Relaxed structures: Ca(001) on C-ended WC(0001) (tungsten carbide structure)

The metal film is strained to fit the substrate, and the learned potential PET-MAD placed it. DFT then relaxed the substrate's upper half and the film's two nearest planes, with the rest of the film rigid.

The interface (45 C, 28 Ca and 45 W atoms), relaxed in r2SCAN+rVV10:
118
Lattice="-4.36 -7.5518 0 10.1734 -7.5518 0 0 0 28.4358" pbc="T T F"
W 4.36 -12.587 5.5
W 0 -10.07 5.5
W 2.906 -10.07 5.5
W 5.813 -10.07 5.5
W -1.454 -7.552 5.5
W 1.453 -7.552 5.5
W 4.36 -7.552 5.5
W 7.266 -7.552 5.5
W -2.907 -5.035 5.5
W 0 -5.035 5.5
W 2.906 -5.035 5.5
W 5.813 -5.035 5.5
W -1.454 -2.518 5.5
W 1.453 -2.518 5.5
W 0 -0.001 5.5
C 5.813 -13.426 6.859
C 1.453 -10.908 6.859
C 4.36 -10.908 6.859
C 7.267 -10.908 6.859
C -2.907 -8.391 6.859
C 0 -8.391 6.859
C 2.906 -8.391 6.859
C 5.813 -8.391 6.859
C 8.72 -8.391 6.859
C -1.454 -5.874 6.859
C 1.453 -5.874 6.859
C 4.36 -5.874 6.859
C 7.266 -5.874 6.859
C 0 -3.357 6.859
C 2.906 -3.357 6.859
W 4.36 -12.586 8.296
W 0 -10.069 8.296
W 2.907 -10.069 8.296
W 5.813 -10.069 8.296
W -1.453 -7.552 8.296
W 1.453 -7.552 8.296
W 4.36 -7.552 8.296
W 7.267 -7.552 8.296
W -2.907 -5.034 8.296
W 0 -5.035 8.296
W 2.907 -5.035 8.296
W 5.813 -5.035 8.296
W -1.453 -2.517 8.296
W 1.453 -2.517 8.296
W 0 0 8.296
C -0.006 -8.396 9.648
C 2.908 -8.388 9.647
C 1.454 -5.873 9.649
C 7.268 -5.867 9.648
C 5.818 -13.43 9.658
C 1.456 -10.905 9.654
C 4.365 -10.908 9.667
C 7.27 -10.906 9.662
C -2.909 -8.396 9.664
C 5.811 -8.393 9.663
C 8.719 -8.39 9.66
C -1.454 -5.872 9.654
C 4.359 -5.872 9.663
C -0.001 -3.357 9.669
C 2.902 -3.355 9.675
W -1.469 -7.555 11.145
W 7.263 -7.552 11.14
W 4.368 -12.565 11.186
W -0.011 -10.074 11.182
W 2.923 -10.072 11.162
W 5.82 -10.051 11.223
W 1.439 -7.563 11.151
W 4.374 -7.532 11.176
W -2.894 -5.036 11.176
W -0.018 -5.034 11.168
W 2.919 -5.04 11.2
W 5.82 -5.032 11.173
W -1.448 -2.514 11.179
W 1.462 -2.521 11.218
W -0.003 -0.005 11.189
C 2.898 -8.367 12.248
C 5.822 -13.455 12.304
C 1.499 -10.882 12.28
C 7.304 -10.888 12.32
C -0.022 -8.413 12.29
C -1.456 -5.882 12.333
C 1.453 -5.913 12.258
C 7.285 -5.849 12.271
C 4.377 -10.9 12.406
C -2.898 -8.383 12.389
C 5.845 -8.364 12.399
C 8.66 -8.351 12.369
C 4.381 -5.881 12.364
C -0.013 -3.376 12.385
C 2.903 -3.368 12.427
Ca -0.157 -1.661 14.047
Ca 6.024 -11.902 14.074
Ca 4.114 -9.042 14.065
Ca 1.324 -4.536 14.062
Ca 4.635 -4.04 14.075
Ca -1.322 -7.599 14.172
Ca 7.178 -7.161 14.179
Ca 3.39 -11.513 17.222
Ca 1.195 -8.218 17.22
Ca 5.757 -14.648 17.304
Ca 6.753 -9.355 17.305
Ca 4.45 -6.141 17.298
Ca -1.1 -4.925 17.257
Ca 2.252 -2.76 17.352
Ca 6.254 -11.997 20.058
Ca 0.648 -10.918 20.058
Ca 3.97 -8.761 20.058
Ca -1.636 -7.682 20.058
Ca 7.292 -6.603 20.058
Ca 1.686 -5.524 20.058
Ca -0.597 -2.288 20.058
Ca 5.735 -14.694 22.832
Ca 3.451 -11.458 22.832
Ca 6.773 -9.3 22.832
Ca 1.167 -8.221 22.832
Ca 4.489 -6.064 22.832
Ca -1.116 -4.985 22.832
Ca 2.205 -2.827 22.832

The strained film alone (28 Ca atoms), relaxed in r2SCAN+rVV10:
28
Lattice="-4.36 -7.5518 0 10.1734 -7.5518 0 0 0 28.4358" pbc="T T F"
Ca 6.25 -11.982 14.62
Ca 3.986 -8.779 14.645
Ca -1.648 -7.665 14.642
Ca 7.263 -6.578 14.619
Ca 1.73 -5.523 14.583
Ca -0.621 -2.267 14.614
Ca 0.67 -10.885 14.67
Ca 5.74 -14.696 17.302
Ca 3.45 -11.467 17.319
Ca 6.773 -9.296 17.315
Ca 1.16 -8.252 17.318
Ca 4.482 -6.07 17.318
Ca -1.091 -4.985 17.305
Ca 2.201 -2.838 17.305
Ca 6.254 -11.997 20.058
Ca 0.648 -10.918 20.058
Ca 3.97 -8.761 20.058
Ca -1.636 -7.682 20.058
Ca 7.292 -6.603 20.058
Ca 1.686 -5.524 20.058
Ca -0.597 -2.288 20.058
Ca 5.735 -14.694 22.832
Ca 3.451 -11.458 22.832
Ca 6.773 -9.3 22.832
Ca 1.167 -8.221 22.832
Ca 4.489 -6.064 22.832
Ca -1.116 -4.985 22.832
Ca 2.205 -2.827 22.832

The substrate's slab alone (45 C and 45 W atoms), relaxed in r2SCAN+rVV10:
90
Lattice="-4.36 -7.5518 0 10.1734 -7.5518 0 0 0 28.4358" pbc="T T F"
W 4.36 -12.587 5.5
W 0 -10.07 5.5
W 2.906 -10.07 5.5
W 5.813 -10.07 5.5
W -1.454 -7.552 5.5
W 1.453 -7.552 5.5
W 4.36 -7.552 5.5
W 7.266 -7.552 5.5
W -2.907 -5.035 5.5
W 0 -5.035 5.5
W 2.906 -5.035 5.5
W 5.813 -5.035 5.5
W -1.454 -2.518 5.5
W 1.453 -2.518 5.5
W 0 -0.001 5.5
C 5.813 -13.426 6.859
C 1.453 -10.908 6.859
C 4.36 -10.908 6.859
C 7.267 -10.908 6.859
C -2.907 -8.391 6.859
C 0 -8.391 6.859
C 2.906 -8.391 6.859
C 5.813 -8.391 6.859
C 8.72 -8.391 6.859
C -1.454 -5.874 6.859
C 1.453 -5.874 6.859
C 4.36 -5.874 6.859
C 7.266 -5.874 6.859
C 0 -3.357 6.859
C 2.906 -3.357 6.859
W 4.36 -12.586 8.296
W 0 -10.069 8.296
W 2.907 -10.069 8.296
W 5.813 -10.069 8.296
W -1.453 -7.552 8.296
W 1.453 -7.552 8.296
W 4.36 -7.552 8.296
W 7.267 -7.552 8.296
W -2.907 -5.034 8.296
W 0 -5.035 8.296
W 2.907 -5.035 8.296
W 5.813 -5.035 8.296
W -1.453 -2.517 8.296
W 1.453 -2.517 8.296
W 0 0 8.296
C 5.813 -13.425 9.667
C 1.453 -10.908 9.667
C 4.36 -10.908 9.667
C 7.266 -10.908 9.667
C -2.907 -8.39 9.667
C 0 -8.39 9.667
C 2.906 -8.39 9.667
C 5.813 -8.39 9.667
C 8.72 -8.39 9.667
C -1.454 -5.873 9.667
C 1.453 -5.873 9.667
C 4.36 -5.873 9.667
C 7.266 -5.873 9.667
C 0 -3.356 9.667
C 2.906 -3.356 9.667
W 4.359 -12.585 11.187
W 7.266 -12.585 11.187
W -0.001 -10.068 11.187
W 2.906 -10.068 11.187
W 5.812 -10.068 11.187
W 8.719 -10.068 11.187
W -1.454 -7.551 11.187
W 1.452 -7.551 11.187
W 4.359 -7.551 11.187
W 7.266 -7.551 11.187
W 10.172 -7.551 11.187
W -0.001 -5.033 11.187
W 2.906 -5.033 11.187
W 5.812 -5.033 11.187
W 1.452 -2.516 11.187
C 5.814 -13.426 12.274
C 1.454 -10.909 12.274
C 4.36 -10.909 12.274
C 7.267 -10.909 12.274
C -2.906 -8.391 12.274
C 0 -8.391 12.274
C 2.907 -8.391 12.274
C 5.814 -8.391 12.274
C 8.72 -8.391 12.274
C -1.453 -5.874 12.274
C 1.454 -5.874 12.274
C 4.36 -5.874 12.274
C 7.267 -5.874 12.274
C 0 -3.357 12.274
C 2.907 -3.357 12.274

The strained film alone (28 Ca atoms), relaxed in r2SCAN+rVV10:
28
Lattice="-4.36 -7.5518 0 10.1734 -7.5518 0 0 0 28.4358" pbc="T T F"
Ca 6.153 -12.246 14.685
Ca 0.547 -11.167 14.685
Ca 3.869 -9.009 14.685
Ca -1.737 -7.93 14.685
Ca 7.191 -6.851 14.685
Ca 1.585 -5.773 14.685
Ca -0.699 -2.536 14.685
Ca 5.63 -14.939 17.37
Ca 3.347 -11.702 17.37
Ca 6.669 -9.545 17.37
Ca 1.063 -8.466 17.37
Ca 4.385 -6.308 17.37
Ca -1.221 -5.229 17.37
Ca 2.101 -3.072 17.37
Ca 6.15 -12.241 20.143
Ca 0.544 -11.162 20.143
Ca 3.866 -9.004 20.143
Ca -1.74 -7.925 20.143
Ca 7.188 -6.847 20.143
Ca 1.582 -5.768 20.143
Ca -0.702 -2.531 20.143
Ca 5.631 -14.938 22.917
Ca 3.347 -11.701 22.917
Ca 6.669 -9.544 22.917
Ca 1.063 -8.465 22.917
Ca 4.385 -6.307 22.917
Ca -1.221 -5.228 22.917
Ca 2.101 -3.071 22.917
